Relaxed structures: Fm-3m PbSe(110) on R-3m TlBiS2(10-14)

4 cells of PbSe(110) on 3 of TlBiS2(10-14), with [1-10] along [20-2-1]; the film is strained by +0.6% and +0.1% in the plane and −0.4% along its normal. The learned potential PET-MAD placed the film on the substrate, for up to three pairs of terminations. DFT then relaxed up to 6 Å on each side of the interface, with the rest of the substrate held and the rest of the film rigid, and the same atoms of each slab alone.

The strained slab of Fm-3m PbSe(110) alone (44 Pb and 44 Se atoms), relaxed in r2SCAN+rVV10:
88
Lattice="0 8.7439 0 -12.3015 0 0 0 0 34.56" pbc="T T F"
Se -9.802 3.619 6.53
Se -3.65 3.619 6.529
Se -9.642 7.991 6.53
Se -3.491 7.991 6.53
Pb -6.447 3.619 6.599
Pb -0.298 3.618 6.598
Pb -6.845 7.991 6.598
Pb -0.694 7.99 6.597
Pb -9.725 1.433 8.477
Se -6.649 1.433 8.514
Pb -3.574 1.434 8.476
Se -0.498 1.432 8.513
Pb -9.724 5.805 8.477
Se -6.649 5.805 8.513
Pb -3.574 5.804 8.476
Se -0.498 5.804 8.512
Se -9.668 3.618 10.851
Pb -6.731 3.617 10.878
Se -3.517 3.617 10.851
Pb -0.58 3.617 10.878
Se -9.783 7.989 10.851
Pb -6.569 7.989 10.879
Se -3.632 7.989 10.85
Pb -0.418 7.989 10.879
Pb -9.726 1.43 12.949
Se -6.651 1.43 12.949
Pb -3.576 1.43 12.949
Se -0.5 1.43 12.949
Pb -9.726 5.802 12.949
Se -6.651 5.802 12.949
Pb -3.576 5.802 12.949
Se -0.5 5.802 12.949
Se -9.726 3.616 15.114
Pb -6.651 3.616 15.114
Se -3.576 3.616 15.114
Pb -0.5 3.616 15.114
Se -9.726 7.988 15.114
Pb -6.651 7.988 15.114
Se -3.576 7.988 15.114
Pb -0.5 7.988 15.114
Pb -9.726 1.43 17.278
Se -6.651 1.43 17.278
Pb -3.576 1.43 17.278
Se -0.5 1.43 17.278
Pb -9.726 5.802 17.278
Se -6.651 5.802 17.278
Pb -3.576 5.802 17.278
Se -0.5 5.802 17.278
Se -9.726 3.616 19.443
Pb -6.651 3.616 19.443
Se -3.576 3.616 19.443
Pb -0.5 3.616 19.443
Se -9.726 7.988 19.443
Pb -6.651 7.988 19.443
Se -3.576 7.988 19.443
Pb -0.5 7.988 19.443
Pb -9.726 1.43 21.608
Se -6.651 1.43 21.608
Pb -3.576 1.43 21.608
Se -0.5 1.43 21.608
Pb -9.726 5.802 21.608
Se -6.651 5.802 21.608
Pb -3.576 5.802 21.608
Se -0.5 5.802 21.608
Se -9.667 3.618 23.681
Pb -6.705 3.617 23.681
Se -3.516 3.618 23.681
Pb -0.555 3.617 23.681
Se -9.667 7.99 23.681
Pb -6.705 7.989 23.681
Se -3.516 7.99 23.681
Pb -0.555 7.989 23.681
Se -6.692 1.434 26.043
Se -0.542 1.434 26.043
Se -6.692 5.806 26.043
Se -0.542 5.806 26.043
Pb -9.746 1.433 26.076
Pb -3.596 1.433 26.076
Pb -9.746 5.804 26.076
Pb -3.596 5.804 26.076
Se -9.845 3.619 28.015
Pb -6.481 3.62 27.96
Se -3.694 3.619 28.015
Pb -0.33 3.62 27.96
Se -9.845 7.991 28.015
Pb -6.481 7.992 27.96
Se -3.694 7.991 28.015
Pb -0.33 7.992 27.96
